Relaxed structures from a DFT study of an adlayer of CHC on Al/Ru-terminated RuAl(110)

They can include metastable forms and reference structures, such as a clean host or a free molecule. Learned potentials proposed many of the starting structures, and made any amorphous part.

A slab (Al32C14H7Ru32), relaxed in rev-vdW-DF2 with the first 32 atoms held:
85
Lattice="10.3674 0 0 -3.4558 9.7744 0 0 0 22.5" pbc="T T F"
Ru 0.864 1.222 6
Al 3.456 1.222 6
Ru 6.048 1.222 6
Al 8.639 1.222 6
Al 0 3.665 6
Ru 2.592 3.665 6
Al 5.184 3.665 6
Ru 7.776 3.665 6
Ru -0.864 6.109 6
Al 1.728 6.109 6
Ru 4.32 6.109 6
Al 6.912 6.109 6
Al -1.728 8.553 6
Ru 0.864 8.553 6
Al 3.456 8.553 6
Ru 6.048 8.553 6
Al 0 0 8.116
Ru 2.592 0 8.116
Al 5.184 0 8.116
Ru 7.776 0 8.116
Ru -0.864 2.444 8.116
Al 1.728 2.444 8.116
Ru 4.32 2.444 8.116
Al 6.912 2.444 8.116
Al -1.728 4.887 8.116
Ru 0.864 4.887 8.116
Al 3.456 4.887 8.116
Ru 6.048 4.887 8.116
Ru -2.592 7.331 8.116
Al 0 7.331 8.116
Ru 2.592 7.331 8.116
Al 5.184 7.331 8.116
Ru 0.892 1.207 10.248
Al 3.464 1.206 10.178
Ru 6.051 1.248 10.245
Al 8.646 1.228 10.158
Al 0.03 3.646 10.171
Al 5.203 3.697 10.177
Al 1.733 6.1 10.166
Al 6.912 6.108 10.185
Al -1.748 8.528 10.188
Ru 0.847 8.553 10.213
Al 3.439 8.56 10.163
Ru 2.621 3.657 10.278
Ru 7.783 3.673 10.292
Ru -0.885 6.087 10.253
Ru 4.324 6.123 10.303
Ru 6.031 8.536 10.268
Al -0.065 7.301 12.235
Al 5.088 0.065 12.259
Al 1.9 2.32 12.342
Al 6.861 9.766 12.262
Ru 7.712 0.044 12.413
Ru -0.811 2.435 12.439
Ru 4.37 2.468 12.363
Al 6.892 2.55 12.377
Al -1.673 4.848 12.383
Ru 0.823 4.89 12.444
Al 3.508 4.913 12.372
Al 5.176 7.333 12.419
Ru 2.455 7.421 12.44
Ru -0.885 9.697 12.403
Ru 6.048 4.959 12.528
Ru 7.72 7.363 12.561
C 7.974 1.738 13.776
C 0.855 3.081 13.752
C 5.167 3.742 13.764
C 2.392 5.658 13.768
C 4.029 8.136 13.782
C -1.912 8.643 13.842
C 9.056 0.911 13.875
C 7.674 5.595 13.863
C 1.264 6.397 13.917
C 2.939 8.938 13.892
C -0.238 3.828 13.971
C 6.58 6.342 14.08
C 4.442 2.806 14.362
C -1.275 9.639 14.424
H 9.559 0.505 14.762
H -0.789 4.178 14.846
H 0.725 6.76 14.799
H 2.432 9.35 14.772
H 6.032 6.714 14.945
H 4.09 2.503 15.344
H 2.314 0.374 15.373

A slab (Al32C14H7Ru32), relaxed in rev-vdW-DF2 with the first 32 atoms held:
85
Lattice="10.3674 0 0 -3.4558 9.7744 0 0 0 22.5" pbc="T T F"
Ru 0.864 1.222 6
Al 3.456 1.222 6
Ru 6.048 1.222 6
Al 8.639 1.222 6
Al 0 3.665 6
Ru 2.592 3.665 6
Al 5.184 3.665 6
Ru 7.776 3.665 6
Ru -0.864 6.109 6
Al 1.728 6.109 6
Ru 4.32 6.109 6
Al 6.912 6.109 6
Al -1.728 8.553 6
Ru 0.864 8.553 6
Al 3.456 8.553 6
Ru 6.048 8.553 6
Al 0 0 8.116
Ru 2.592 0 8.116
Al 5.184 0 8.116
Ru 7.776 0 8.116
Ru -0.864 2.444 8.116
Al 1.728 2.444 8.116
Ru 4.32 2.444 8.116
Al 6.912 2.444 8.116
Al -1.728 4.887 8.116
Ru 0.864 4.887 8.116
Al 3.456 4.887 8.116
Ru 6.048 4.887 8.116
Ru -2.592 7.331 8.116
Al 0 7.331 8.116
Ru 2.592 7.331 8.116
Al 5.184 7.331 8.116
Al 3.488 1.242 10.148
Ru 0.904 1.217 10.245
Ru 6.096 1.244 10.242
Al 8.678 1.214 10.161
Al 0.014 3.653 10.173
Al 5.181 3.699 10.189
Al 1.699 6.132 10.168
Al 6.895 6.074 10.191
Al -1.752 8.532 10.168
Ru 0.84 8.565 10.247
Al 3.434 8.562 10.167
Ru 7.781 3.64 10.31
Ru 2.585 3.693 10.258
Ru -0.896 6.096 10.277
Ru 4.301 6.13 10.287
Ru 6.034 8.523 10.261
Al 6.903 9.75 12.246
Ru 2.601 0.007 12.332
Al 5.141 0.081 12.301
Al 1.956 2.379 12.343
Ru 4.449 2.498 12.292
Al -0.164 7.371 12.31
Ru 7.77 0.004 12.411
Ru -0.76 2.425 12.438
Al -1.655 4.822 12.39
Al 3.384 4.956 12.352
Al 5.166 7.286 12.427
Ru 2.501 7.373 12.437
Al 6.928 2.49 12.468
Ru 0.867 4.89 12.456
Ru 6.058 4.914 12.483
Ru 7.679 7.34 12.517
C 4.429 4.09 13.717
C -1.88 8.635 13.732
C 8.096 1.658 13.801
C 0.886 3.107 13.752
C 7.663 5.568 13.835
C 0.866 6.679 13.769
C 4.028 8.115 13.788
C 9.182 0.84 13.854
C 2.944 8.937 13.872
C 5.523 3.336 13.954
C -0.226 3.833 13.969
C 1.978 5.943 13.961
C 6.571 6.32 14.048
C -1.237 9.621 14.333
H 9.702 0.429 14.732
H -0.762 4.194 14.849
H 2.522 5.579 14.835
H 2.438 9.333 14.763
H 6.037 3.071 14.882
H 6.031 6.677 14.926
H 2.389 0.314 15.299

A slab (Al32C14H7Ru32), relaxed in rev-vdW-DF2 with the first 32 atoms held:
85
Lattice="10.3674 0 0 -3.4558 9.7744 0 0 0 22.5" pbc="T T F"
Ru 0.864 1.222 6
Al 3.456 1.222 6
Ru 6.048 1.222 6
Al 8.639 1.222 6
Al 0 3.665 6
Ru 2.592 3.665 6
Al 5.184 3.665 6
Ru 7.776 3.665 6
Ru -0.864 6.109 6
Al 1.728 6.109 6
Ru 4.32 6.109 6
Al 6.912 6.109 6
Al -1.728 8.553 6
Ru 0.864 8.553 6
Al 3.456 8.553 6
Ru 6.048 8.553 6
Al 0 0 8.116
Ru 2.592 0 8.116
Al 5.184 0 8.116
Ru 7.776 0 8.116
Ru -0.864 2.444 8.116
Al 1.728 2.444 8.116
Ru 4.32 2.444 8.116
Al 6.912 2.444 8.116
Al -1.728 4.887 8.116
Ru 0.864 4.887 8.116
Al 3.456 4.887 8.116
Ru 6.048 4.887 8.116
Ru -2.592 7.331 8.116
Al 0 7.331 8.116
Ru 2.592 7.331 8.116
Al 5.184 7.331 8.116
Al 3.471 1.217 10.178
Al 8.641 1.222 10.152
Al 0.01 3.659 10.162
Al 5.188 3.683 10.179
Al 1.729 6.108 10.155
Al 6.922 6.112 10.187
Al -1.75 8.536 10.201
Al 3.443 8.558 10.157
Ru 0.887 1.218 10.258
Ru 6.045 1.244 10.251
Ru 2.6 3.65 10.255
Ru 7.771 3.672 10.27
Ru -0.875 6.108 10.285
Ru 4.341 6.114 10.275
Ru 0.841 8.55 10.255
Ru 6.041 8.535 10.272
Al 5.116 0.056 12.289
Al 6.856 2.532 12.339
Al -1.718 4.869 12.329
Al 3.444 4.942 12.276
Al -0.088 7.363 12.337
Al 6.847 9.767 12.269
Ru 2.585 -0.001 12.377
Ru 7.73 0.025 12.411
Ru -0.844 2.44 12.422
Al 1.865 2.364 12.364
Ru 4.338 2.488 12.383
Ru 0.864 4.862 12.429
Al 5.228 7.297 12.4
Ru 2.558 7.366 12.413
Ru 6.032 4.912 12.548
Ru -2.599 7.398 12.594
C 7.926 1.745 13.752
C 0.759 3.115 13.751
C 4.981 3.857 13.793
C 1.01 6.593 13.754
C 4.096 8.103 13.762
C -2.083 8.86 13.774
C 9.019 0.941 13.879
C -0.342 3.888 13.92
C 7.229 5.645 13.891
C 2.138 5.829 13.872
C 2.986 8.887 13.883
C 2.074 0.034 14.366
C 4.329 2.866 14.385
C 8.098 6.341 14.518
H 9.524 0.556 14.773
H -0.863 4.213 14.825
H 2.669 5.484 14.769
H 2.471 9.256 14.778
H 2.158 0.584 15.299
H 3.963 2.557 15.36
H -1.648 6.583 15.366

A slab (Al32C16H8Ru32), relaxed in rev-vdW-DF2 with the first 32 atoms held:
88
Lattice="10.3674 0 0 -3.4558 9.7744 0 0 0 22.5" pbc="T T F"
Ru 0.864 1.222 6
Al 3.456 1.222 6
Ru 6.048 1.222 6
Al 8.639 1.222 6
Al 0 3.665 6
Ru 2.592 3.665 6
Al 5.184 3.665 6
Ru 7.776 3.665 6
Ru -0.864 6.109 6
Al 1.728 6.109 6
Ru 4.32 6.109 6
Al 6.912 6.109 6
Al -1.728 8.553 6
Ru 0.864 8.553 6
Al 3.456 8.553 6
Ru 6.048 8.553 6
Al 0 0 8.116
Ru 2.592 0 8.116
Al 5.184 0 8.116
Ru 7.776 0 8.116
Ru -0.864 2.444 8.116
Al 1.728 2.444 8.116
Ru 4.32 2.444 8.116
Al 6.912 2.444 8.116
Al -1.728 4.887 8.116
Ru 0.864 4.887 8.116
Al 3.456 4.887 8.116
Ru 6.048 4.887 8.116
Ru -2.592 7.331 8.116
Al 0 7.331 8.116
Ru 2.592 7.331 8.116
Al 5.184 7.331 8.116
Al 3.465 1.216 10.17
Al 8.632 1.227 10.171
Al 0.009 3.659 10.17
Al 5.176 3.671 10.17
Al 1.721 6.115 10.171
Al 6.921 6.103 10.17
Al 3.465 8.547 10.17
Al -1.735 8.558 10.17
Ru 0.865 1.222 10.262
Ru 6.049 1.222 10.262
Ru 2.593 3.665 10.262
Ru 7.776 3.666 10.262
Ru -0.863 6.109 10.262
Ru 4.321 6.109 10.262
Ru 0.865 8.553 10.262
Ru 6.049 8.553 10.262
Al 10.296 0.051 12.328
Al 1.801 2.392 12.329
Al 6.841 2.495 12.329
Al -1.655 4.836 12.329
Al 3.384 4.938 12.329
Al 5.257 7.28 12.329
Al -0.071 7.381 12.329
Al 1.801 9.723 12.329
Ru 2.593 -0.001 12.449
Ru -0.863 2.443 12.449
Ru 4.321 2.443 12.448
Ru 0.865 4.887 12.449
Ru 6.049 4.887 12.449
Ru -2.59 7.33 12.449
Ru 2.593 7.331 12.449
Ru 4.321 9.773 12.449
C 4.223 0.68 13.778
C 7.873 1.763 13.778
C 0.767 3.124 13.778
C 4.418 4.207 13.778
C 7.679 5.567 13.778
C 0.963 6.651 13.778
C 4.223 8.01 13.778
C -2.493 9.094 13.778
C 8.957 0.998 13.959
C 3.14 1.446 13.959
C 5.502 3.44 13.958
C -0.316 3.89 13.959
C 2.046 5.884 13.959
C 6.595 6.334 13.958
C -1.41 8.327 13.958
C 3.139 8.777 13.958
H 9.5 0.611 14.822
H 2.594 1.832 14.82
H 6.047 3.055 14.82
H -0.86 4.277 14.821
H 2.591 5.499 14.821
H 6.05 6.719 14.82
H -0.865 7.942 14.82
H 2.594 9.163 14.819

A slab (Al32C16H8Ru32), relaxed in rev-vdW-DF2 with the first 32 atoms held:
88
Lattice="10.3674 0 0 -3.4558 9.7744 0 0 0 22.5" pbc="T T F"
Ru 0.864 1.222 6
Al 3.456 1.222 6
Ru 6.048 1.222 6
Al 8.639 1.222 6
Al 0 3.665 6
Ru 2.592 3.665 6
Al 5.184 3.665 6
Ru 7.776 3.665 6
Ru -0.864 6.109 6
Al 1.728 6.109 6
Ru 4.32 6.109 6
Al 6.912 6.109 6
Al -1.728 8.553 6
Ru 0.864 8.553 6
Al 3.456 8.553 6
Ru 6.048 8.553 6
Al 0 0 8.116
Ru 2.592 0 8.116
Al 5.184 0 8.116
Ru 7.776 0 8.116
Ru -0.864 2.444 8.116
Al 1.728 2.444 8.116
Ru 4.32 2.444 8.116
Al 6.912 2.444 8.116
Al -1.728 4.887 8.116
Ru 0.864 4.887 8.116
Al 3.456 4.887 8.116
Ru 6.048 4.887 8.116
Ru -2.592 7.331 8.116
Al 0 7.331 8.116
Ru 2.592 7.331 8.116
Al 5.184 7.331 8.116
Al 3.469 1.213 10.175
Al 8.652 1.213 10.175
Al 0.012 3.656 10.175
Al 5.196 3.656 10.175
Al 1.741 6.101 10.174
Al 6.924 6.101 10.176
Al -1.715 8.544 10.175
Al 3.468 8.543 10.175
Ru 0.872 1.216 10.261
Ru 6.056 1.216 10.26
Ru 2.599 3.66 10.26
Ru 7.783 3.66 10.26
Ru -0.856 6.104 10.261
Ru 4.328 6.103 10.26
Ru 0.872 8.547 10.261
Ru 6.055 8.548 10.261
Al 1.745 2.432 12.331
Al 6.928 2.432 12.333
Al -1.711 4.875 12.331
Al 3.472 4.875 12.332
Al 0.017 7.319 12.333
Al 5.2 7.319 12.332
Al -3.438 9.762 12.333
Al 1.745 9.763 12.332
Ru 2.526 0.047 12.45
Ru 7.709 0.048 12.45
Ru 4.253 2.491 12.45
Ru 9.437 2.49 12.449
Ru 0.798 4.934 12.45
Ru 5.981 4.934 12.449
Ru 2.526 7.378 12.449
Ru 7.709 7.378 12.449
C 4.17 0.717 13.782
C 9.352 0.718 13.78
C 0.714 3.16 13.78
C 5.896 3.161 13.781
C 2.441 5.606 13.78
C 7.626 5.604 13.781
C -1.015 8.049 13.779
C 4.17 8.048 13.78
C 3.091 1.48 13.971
C 8.273 1.481 13.969
C -0.365 3.924 13.97
C 4.818 3.925 13.97
C 1.361 6.368 13.969
C 6.547 6.367 13.97
C -2.095 8.811 13.969
C 3.092 8.811 13.97
H 2.537 1.872 14.822
H 7.72 1.873 14.822
H -0.919 4.316 14.822
H 4.263 4.317 14.822
H 0.808 6.759 14.822
H 5.991 6.759 14.822
H -2.648 9.203 14.822
H 2.538 9.203 14.823

A slab (Al32C16H8Ru32), relaxed in rev-vdW-DF2 with the first 32 atoms held:
88
Lattice="10.3674 0 0 -3.4558 9.7744 0 0 0 22.5" pbc="T T F"
Ru 0.864 1.222 6
Al 3.456 1.222 6
Ru 6.048 1.222 6
Al 8.639 1.222 6
Al 0 3.665 6
Ru 2.592 3.665 6
Al 5.184 3.665 6
Ru 7.776 3.665 6
Ru -0.864 6.109 6
Al 1.728 6.109 6
Ru 4.32 6.109 6
Al 6.912 6.109 6
Al -1.728 8.553 6
Ru 0.864 8.553 6
Al 3.456 8.553 6
Ru 6.048 8.553 6
Al 0 0 8.116
Ru 2.592 0 8.116
Al 5.184 0 8.116
Ru 7.776 0 8.116
Ru -0.864 2.444 8.116
Al 1.728 2.444 8.116
Ru 4.32 2.444 8.116
Al 6.912 2.444 8.116
Al -1.728 4.887 8.116
Ru 0.864 4.887 8.116
Al 3.456 4.887 8.116
Ru 6.048 4.887 8.116
Ru -2.592 7.331 8.116
Al 0 7.331 8.116
Ru 2.592 7.331 8.116
Al 5.184 7.331 8.116
Al 3.455 1.204 10.23
Ru 6.055 1.225 10.246
Al 8.629 1.23 10.165
Al 0.001 3.667 10.171
Al 5.171 3.66 10.181
Al 1.726 6.108 10.171
Al 6.924 6.114 10.181
Al 3.466 8.544 10.165
Al -1.728 8.571 10.23
Ru 6.04 8.55 10.246
Ru 0.852 1.237 10.253
Ru 2.588 3.668 10.265
Ru 7.771 3.666 10.256
Ru -0.861 6.107 10.264
Ru 4.323 6.109 10.256
Ru 0.875 8.538 10.253
Al 10.325 0.038 12.25
Al 1.769 9.738 12.25
Al 1.824 2.366 12.314
Al 6.792 2.521 12.315
Al -1.688 4.861 12.305
Al 3.415 4.915 12.305
Al 5.302 7.254 12.316
Al -0.098 7.41 12.314
Ru 2.591 0.001 12.5
Ru 7.775 0 12.451
Ru 4.315 2.426 12.48
Ru 9.48 2.435 12.462
Ru 0.863 4.888 12.464
Ru 6.047 4.888 12.46
Ru -2.589 7.349 12.48
Ru 2.614 7.34 12.462
C 0.775 3.11 13.747
C 0.951 6.667 13.747
C 4.237 0.972 13.763
C 7.802 1.795 13.762
C 4.786 4.238 13.79
C 7.307 5.538 13.79
C 4.292 7.981 13.762
C -2.511 8.804 13.762
C 8.875 1.015 13.973
C -0.326 3.864 13.952
C 2.052 5.912 13.953
C 3.218 8.761 13.973
C 1.316 0.151 14.273
C 3.862 3.538 14.337
C -2.137 6.238 14.338
C 0.41 9.625 14.273
H 9.34 0.61 14.87
H -0.842 4.171 14.863
H 2.568 5.605 14.864
H 2.753 9.166 14.87
H 1.226 0.896 15.052
H 0.5 8.879 15.051
H 3.19 3.332 15.157
H -1.466 6.445 15.158

A slab (Al32C16H8Ru32), relaxed in rev-vdW-DF2 with the first 32 atoms held:
88
Lattice="10.3674 0 0 -3.4558 9.7744 0 0 0 22.5" pbc="T T F"
Ru 0.864 1.222 6
Al 3.456 1.222 6
Ru 6.048 1.222 6
Al 8.639 1.222 6
Al 0 3.665 6
Ru 2.592 3.665 6
Al 5.184 3.665 6
Ru 7.776 3.665 6
Ru -0.864 6.109 6
Al 1.728 6.109 6
Ru 4.32 6.109 6
Al 6.912 6.109 6
Al -1.728 8.553 6
Ru 0.864 8.553 6
Al 3.456 8.553 6
Ru 6.048 8.553 6
Al 0 0 8.116
Ru 2.592 0 8.116
Al 5.184 0 8.116
Ru 7.776 0 8.116
Ru -0.864 2.444 8.116
Al 1.728 2.444 8.116
Ru 4.32 2.444 8.116
Al 6.912 2.444 8.116
Al -1.728 4.887 8.116
Ru 0.864 4.887 8.116
Al 3.456 4.887 8.116
Ru 6.048 4.887 8.116
Ru -2.592 7.331 8.116
Al 0 7.331 8.116
Ru 2.592 7.331 8.116
Al 5.184 7.331 8.116
Al 3.459 1.2 10.22
Ru 6.053 1.227 10.246
Al 8.63 1.241 10.17
Al 0.009 3.661 10.172
Al 5.178 3.668 10.18
Al 1.716 6.107 10.171
Al 6.914 6.112 10.174
Al -1.726 8.565 10.202
Al 3.461 8.55 10.161
Ru 6.041 8.554 10.248
Ru 0.852 1.224 10.252
Ru 2.6 3.668 10.259
Ru 7.769 3.679 10.273
Ru -0.875 6.106 10.276
Ru 4.319 6.115 10.251
Ru 0.87 8.538 10.255
Al 1.78 9.727 12.24
Al 10.341 0.026 12.284
Al 1.847 2.345 12.295
Al 6.815 2.526 12.306
Al -1.627 4.809 12.328
Al 3.43 4.901 12.309
Al 5.253 7.288 12.299
Al -0.094 7.374 12.316
Ru 7.793 0.015 12.445
Ru -0.845 2.413 12.478
Ru 4.336 2.419 12.473
Ru 0.903 4.866 12.464
Ru 6.032 4.925 12.492
Ru 2.608 7.324 12.455
Ru 7.727 7.29 12.507
Ru -0.887 9.723 12.474
C 4.229 0.945 13.737
C 7.82 1.817 13.759
C 0.841 3.075 13.765
C 4.807 4.151 13.796
C 7.714 5.508 13.797
C 0.947 6.641 13.752
C 4.245 8.017 13.77
C -2.403 8.742 13.775
C 3.169 8.804 13.941
C 8.873 1.014 13.99
C -0.247 3.842 13.966
C 2.061 5.909 13.962
C 6.643 6.267 14.038
C 0.392 9.595 14.233
C 1.268 0.127 14.281
C 3.863 3.523 14.381
H -0.781 4.227 14.837
H 2.704 9.219 14.834
H 9.313 0.602 14.897
H 2.58 5.604 14.872
H 6.091 6.654 14.889
H 1.195 0.884 15.048
H 0.452 8.843 15.009
H 3.192 3.289 15.191

A slab (Al32C18H9Ru32), relaxed in rev-vdW-DF2 with the first 32 atoms held:
91
Lattice="10.3674 0 0 -3.4558 9.7744 0 0 0 22.5" pbc="T T F"
Ru 0.864 1.222 6
Al 3.456 1.222 6
Ru 6.048 1.222 6
Al 8.639 1.222 6
Al 0 3.665 6
Ru 2.592 3.665 6
Al 5.184 3.665 6
Ru 7.776 3.665 6
Ru -0.864 6.109 6
Al 1.728 6.109 6
Ru 4.32 6.109 6
Al 6.912 6.109 6
Al -1.728 8.553 6
Ru 0.864 8.553 6
Al 3.456 8.553 6
Ru 6.048 8.553 6
Al 0 0 8.116
Ru 2.592 0 8.116
Al 5.184 0 8.116
Ru 7.776 0 8.116
Ru -0.864 2.444 8.116
Al 1.728 2.444 8.116
Ru 4.32 2.444 8.116
Al 6.912 2.444 8.116
Al -1.728 4.887 8.116
Ru 0.864 4.887 8.116
Al 3.456 4.887 8.116
Ru 6.048 4.887 8.116
Ru -2.592 7.331 8.116
Al 0 7.331 8.116
Ru 2.592 7.331 8.116
Al 5.184 7.331 8.116
Al 5.164 3.648 10.149
Al 3.459 8.524 10.15
Al 3.46 1.236 10.206
Ru 6.054 1.203 10.217
Al 8.677 1.228 10.178
Al -0.003 3.665 10.194
Ru 7.778 3.704 10.228
Ru -0.881 6.113 10.245
Al 1.727 6.096 10.169
Al 6.891 6.15 10.154
Al -1.728 8.557 10.188
Ru 0.891 1.216 10.329
Ru 2.594 3.666 10.286
Ru 4.314 6.094 10.274
Ru 0.86 8.557 10.254
Ru 6.029 8.555 10.305
Al 6.967 2.476 12.076
Al 0.002 7.266 12.247
Al 1.753 9.767 12.246
Al 1.743 2.514 12.32
Al 3.504 4.808 12.333
Al 8.525 4.957 12.265
Al 5.197 7.272 12.341
Al -3.384 9.727 12.328
Ru 7.729 0.07 12.445
Ru 2.519 7.326 12.448
Ru 6.003 4.832 12.471
Ru 0.817 4.885 12.485
Ru -2.552 7.401 12.495
Ru 4.463 2.43 12.551
Ru 2.786 0.031 12.709
Ru -0.772 2.317 12.714
C 7.944 1.57 13.673
C 4.1 8.139 13.7
C 2.769 1.927 13.832
C -0.921 4.3 13.806
C 2.462 5.542 13.785
C 6.495 6.161 13.776
C -1.29 7.973 13.845
C 2.979 8.884 13.884
C 5.964 2.873 13.961
C 5.029 3.883 14.037
C 1.388 6.337 13.964
C 3.851 1.18 14.123
C 0.214 3.683 14.117
C -0.106 1.103 14.215
C 6.684 7.268 14.393
C 7.157 2.375 14.523
C -0.709 8.745 14.674
H 0.854 6.708 14.84
H 2.508 9.209 14.816
H 4.46 4.279 14.88
H 4.414 0.941 15.022
H 0.789 3.358 14.98
C 0.105 0.611 15.324
H 7.649 2.987 15.293
H 6.624 7.908 15.259
H -0.336 8.988 15.655
H 0.361 0.179 16.27

A slab (Al32C18H9Ru32), relaxed in rev-vdW-DF2 with the first 32 atoms held:
91
Lattice="10.3674 0 0 -3.4558 9.7744 0 0 0 22.5" pbc="T T F"
Ru 0.864 1.222 6
Al 3.456 1.222 6
Ru 6.048 1.222 6
Al 8.639 1.222 6
Al 0 3.665 6
Ru 2.592 3.665 6
Al 5.184 3.665 6
Ru 7.776 3.665 6
Ru -0.864 6.109 6
Al 1.728 6.109 6
Ru 4.32 6.109 6
Al 6.912 6.109 6
Al -1.728 8.553 6
Ru 0.864 8.553 6
Al 3.456 8.553 6
Ru 6.048 8.553 6
Al 0 0 8.116
Ru 2.592 0 8.116
Al 5.184 0 8.116
Ru 7.776 0 8.116
Ru -0.864 2.444 8.116
Al 1.728 2.444 8.116
Ru 4.32 2.444 8.116
Al 6.912 2.444 8.116
Al -1.728 4.887 8.116
Ru 0.864 4.887 8.116
Al 3.456 4.887 8.116
Ru 6.048 4.887 8.116
Ru -2.592 7.331 8.116
Al 0 7.331 8.116
Ru 2.592 7.331 8.116
Al 5.184 7.331 8.116
Ru 0.822 1.24 10.244
Al 3.452 1.219 10.193
Al 8.621 1.209 10.199
Al 5.178 3.64 10.202
Al 0.001 3.687 10.197
Ru 4.362 6.087 10.23
Al 6.935 6.101 10.171
Al 3.448 8.525 10.217
Ru 6.058 8.536 10.19
Al -1.701 8.584 10.162
Ru 6.047 1.222 10.288
Ru 2.613 3.673 10.256
Ru 7.76 3.663 10.268
Ru -0.862 6.119 10.257
Al 1.731 6.119 10.252
Ru 0.857 8.555 10.263
Al 6.893 2.418 12.246
Al 1.731 2.464 12.207
Al 8.607 4.93 12.201
Al 3.479 4.979 12.249
Al 5.238 7.276 12.161
Al 6.843 9.681 12.221
Ru -2.541 7.378 12.349
Al 0.021 7.37 12.349
Al 1.764 9.727 12.268
Ru 2.515 0.085 12.396
Ru 0.88 4.815 12.46
Ru 2.55 7.301 12.504
Ru 4.325 9.664 12.502
Ru 6.128 4.99 12.618
Ru 9.438 2.397 12.692
Ru 4.405 2.579 12.807
C 1.247 0.809 13.673
C 2.136 4.122 13.736
C 4.262 8.151 13.717
C 3.829 0.432 13.773
C 8.081 1.59 13.845
C -0.73 4.005 13.762
C 6.813 6.38 13.795
C 5.715 3.41 13.958
C 1.424 7.568 14.145
C -0.575 5.179 14.238
C 3.988 6.977 14.181
C 0.31 1.449 14.293
C 3.128 3.559 14.349
C 7.484 7.338 14.386
C 7.407 0.755 14.53
C 4.562 1.199 14.488
C 6.426 4.138 14.714
H -0.647 5.938 15.002
H 4.127 6.278 14.999
H -0.035 1.576 15.314
C 0.954 7.705 15.28
H -2.714 7.849 15.329
H 6.976 0.338 15.424
H 5.045 1.352 15.44
H 3.496 3.547 15.372
H 7.106 4.38 15.511
H 0.498 7.908 16.229

A slab (Al32C18H9Ru32), relaxed in rev-vdW-DF2 with the first 32 atoms held:
91
Lattice="10.3674 0 0 -3.4558 9.7744 0 0 0 22.5" pbc="T T F"
Ru 0.864 1.222 6
Al 3.456 1.222 6
Ru 6.048 1.222 6
Al 8.639 1.222 6
Al 0 3.665 6
Ru 2.592 3.665 6
Al 5.184 3.665 6
Ru 7.776 3.665 6
Ru -0.864 6.109 6
Al 1.728 6.109 6
Ru 4.32 6.109 6
Al 6.912 6.109 6
Al -1.728 8.553 6
Ru 0.864 8.553 6
Al 3.456 8.553 6
Ru 6.048 8.553 6
Al 0 0 8.116
Ru 2.592 0 8.116
Al 5.184 0 8.116
Ru 7.776 0 8.116
Ru -0.864 2.444 8.116
Al 1.728 2.444 8.116
Ru 4.32 2.444 8.116
Al 6.912 2.444 8.116
Al -1.728 4.887 8.116
Ru 0.864 4.887 8.116
Al 3.456 4.887 8.116
Ru 6.048 4.887 8.116
Ru -2.592 7.331 8.116
Al 0 7.331 8.116
Ru 2.592 7.331 8.116
Al 5.184 7.331 8.116
Al 0.008 3.665 10.126
Al 1.715 6.112 10.144
Ru 0.877 1.219 10.242
Al 3.454 1.213 10.191
Al 8.655 1.196 10.182
Ru 7.784 3.647 10.238
Ru 2.607 3.667 10.223
Al 5.194 3.685 10.177
Al 6.916 6.108 10.184
Al -1.729 8.554 10.211
Al 3.437 8.573 10.174
Ru 6.051 1.258 10.281
Ru -0.875 6.119 10.277
Ru 4.299 6.109 10.262
Ru 0.85 8.543 10.277
Ru 6.022 8.536 10.315
Al 1.717 2.447 12.248
Al -1.721 4.873 12.248
Al 5.122 0.047 12.275
Al 6.992 2.47 12.332
Al 3.476 4.867 12.311
Al -0.064 7.33 12.313
Al -3.355 9.739 12.258
Ru -0.814 2.541 12.412
Ru 0.886 4.805 12.373
Ru 6.017 4.879 12.411
Ru 2.596 7.276 12.424
Al 5.094 7.305 12.399
Ru 2.619 0.016 12.522
Ru 7.787 0.145 12.519
Ru 4.309 2.503 12.483
Ru 7.65 7.278 12.661
C 1.08 6.443 13.625
C 9.485 0.776 13.669
C 2.851 8.685 13.707
C 3.037 1.808 13.77
C 5.89 3.168 13.774
C -1.403 8.112 13.832
C 8.472 1.614 13.947
C 7.503 5.519 13.862
C 2.205 5.697 13.851
C 0.061 3.652 13.956
C 4.84 4.004 13.96
C 6.294 7.743 14.121
C 6.318 0.097 14.207
C 1.951 1.323 14.249
C -0.403 8.662 14.403
H 2.587 5.35 14.818
H 8.018 2.02 14.851
H 4.336 4.303 14.882
H 6.142 0.801 15.009
H 1.194 1.168 15.001
C 7.889 5.187 15
C 5.54 7.788 15.093
C 0.142 3.71 15.2
H 0.3 8.776 15.215
H 4.85 7.933 15.901
H 8.167 4.876 15.986
H 0.321 3.752 16.257
